Relaxed surfaces of CoSi (P213)

Miller indices refer to the conventional cell with roughly a = 4.4 Å. A slab's termination, or an adsorbate's site, needn't be the most stable one. Unless it was free, the lattice is the bulk crystal's, which may come from another functional.

A (201) slab (24 Co and 24 Si atoms), relaxed in r2SCAN:
48
Lattice="4.383 0 0 0 9.8008 0 0 0 24.4341" pbc="T T F"
Si 2.642 3.402 7.016
Si 1.695 0.797 7.248
Co 1.713 8.272 7.166
Co 2.671 5.667 7.288
Si 3.937 8.99 7.291
Si 0.453 6.38 7.439
Co 0.488 4.076 7.497
Co 3.882 1.568 7.625
Si 2.633 7.284 8.938
Co 1.698 2.303 9.012
Si 1.793 4.74 9.192
Co 2.64 9.596 9.17
Si 3.954 3.128 9.325
Co 0.489 8.052 9.424
Si 0.39 0.535 9.567
Co 3.955 5.526 9.566
Si 2.6 1.416 10.936
Co 1.746 6.233 10.948
Co 2.65 3.72 11.108
Si 1.792 8.631 11.184
Si 3.982 7.038 11.29
Co 0.456 2.177 11.37
Si 0.411 4.474 11.535
Co 3.927 9.434 11.52
Co 1.736 0.367 12.914
Si 2.602 5.327 12.9
Si 1.79 2.763 13.144
Co 2.648 7.624 13.064
Si 3.984 1.17 13.25
Co 0.458 6.08 13.326
Co 3.937 3.567 13.486
Si 0.409 8.385 13.498
Co 1.764 4.275 14.868
Si 2.582 9.266 14.867
Co 2.68 1.749 15.01
Si 1.762 6.673 15.109
Si 3.985 5.061 15.242
Co 0.448 0.205 15.264
Co 3.89 7.498 15.422
Si 0.441 2.517 15.496
Co 1.69 8.233 16.809
Co 2.68 5.725 16.938
Si 2.644 3.421 16.995
Si 1.745 0.811 17.144
Co 0.48 4.133 17.146
Si 3.886 9.004 17.186
Co 3.905 1.528 17.268
Si 0.451 6.399 17.418

A (210) slab (24 Co and 24 Si atoms), relaxed in r2SCAN:
48
Lattice="4.383 0 0 0 9.8008 0 0 0 26.1477" pbc="T T F"
Si 2.642 1.363 7.24
Si 1.726 5.134 7.705
Co 0.435 1.709 7.865
Co 1.767 9.28 8.123
Co 3.903 5.515 8.466
Co 2.648 3.2 8.571
Si 3.976 9.534 8.602
Si 2.621 7.321 8.837
Si 0.401 3.497 9.247
Si 1.766 1.199 9.613
Co 0.514 7.623 9.743
Co 1.725 5.247 9.985
Co 3.908 1.59 10.362
Co 2.64 9.014 10.502
Si 3.971 5.712 10.691
Si 2.611 3.37 10.93
Si 0.404 9.361 11.265
Si 1.786 7.045 11.537
Co 0.469 3.716 11.733
Co 1.723 1.343 11.896
Co 3.923 7.483 12.293
Co 2.656 5.105 12.471
Si 3.969 1.777 12.642
Si 2.603 9.25 12.89
Si 0.412 5.451 13.258
Si 1.777 3.123 13.506
Co 0.465 9.597 13.677
Co 1.732 7.219 13.855
Co 3.914 3.558 14.252
Co 2.66 1.184 14.414
Si 3.978 7.656 14.611
Si 2.596 5.34 14.883
Si 0.419 1.53 15.218
Si 1.779 8.989 15.457
Co 0.449 5.687 15.645
Co 1.717 3.31 15.785
Co 3.917 9.455 16.162
Co 2.705 7.078 16.404
Si 3.958 3.701 16.535
Si 2.592 1.404 16.901
Si 0.43 7.38 17.311
Si 1.785 5.167 17.546
Co 0.457 1.7 17.577
Co 1.712 9.186 17.682
Co 3.959 5.422 18.025
Co 2.626 3.191 18.283
Si 3.918 9.568 18.442
Si 0.451 3.538 18.908
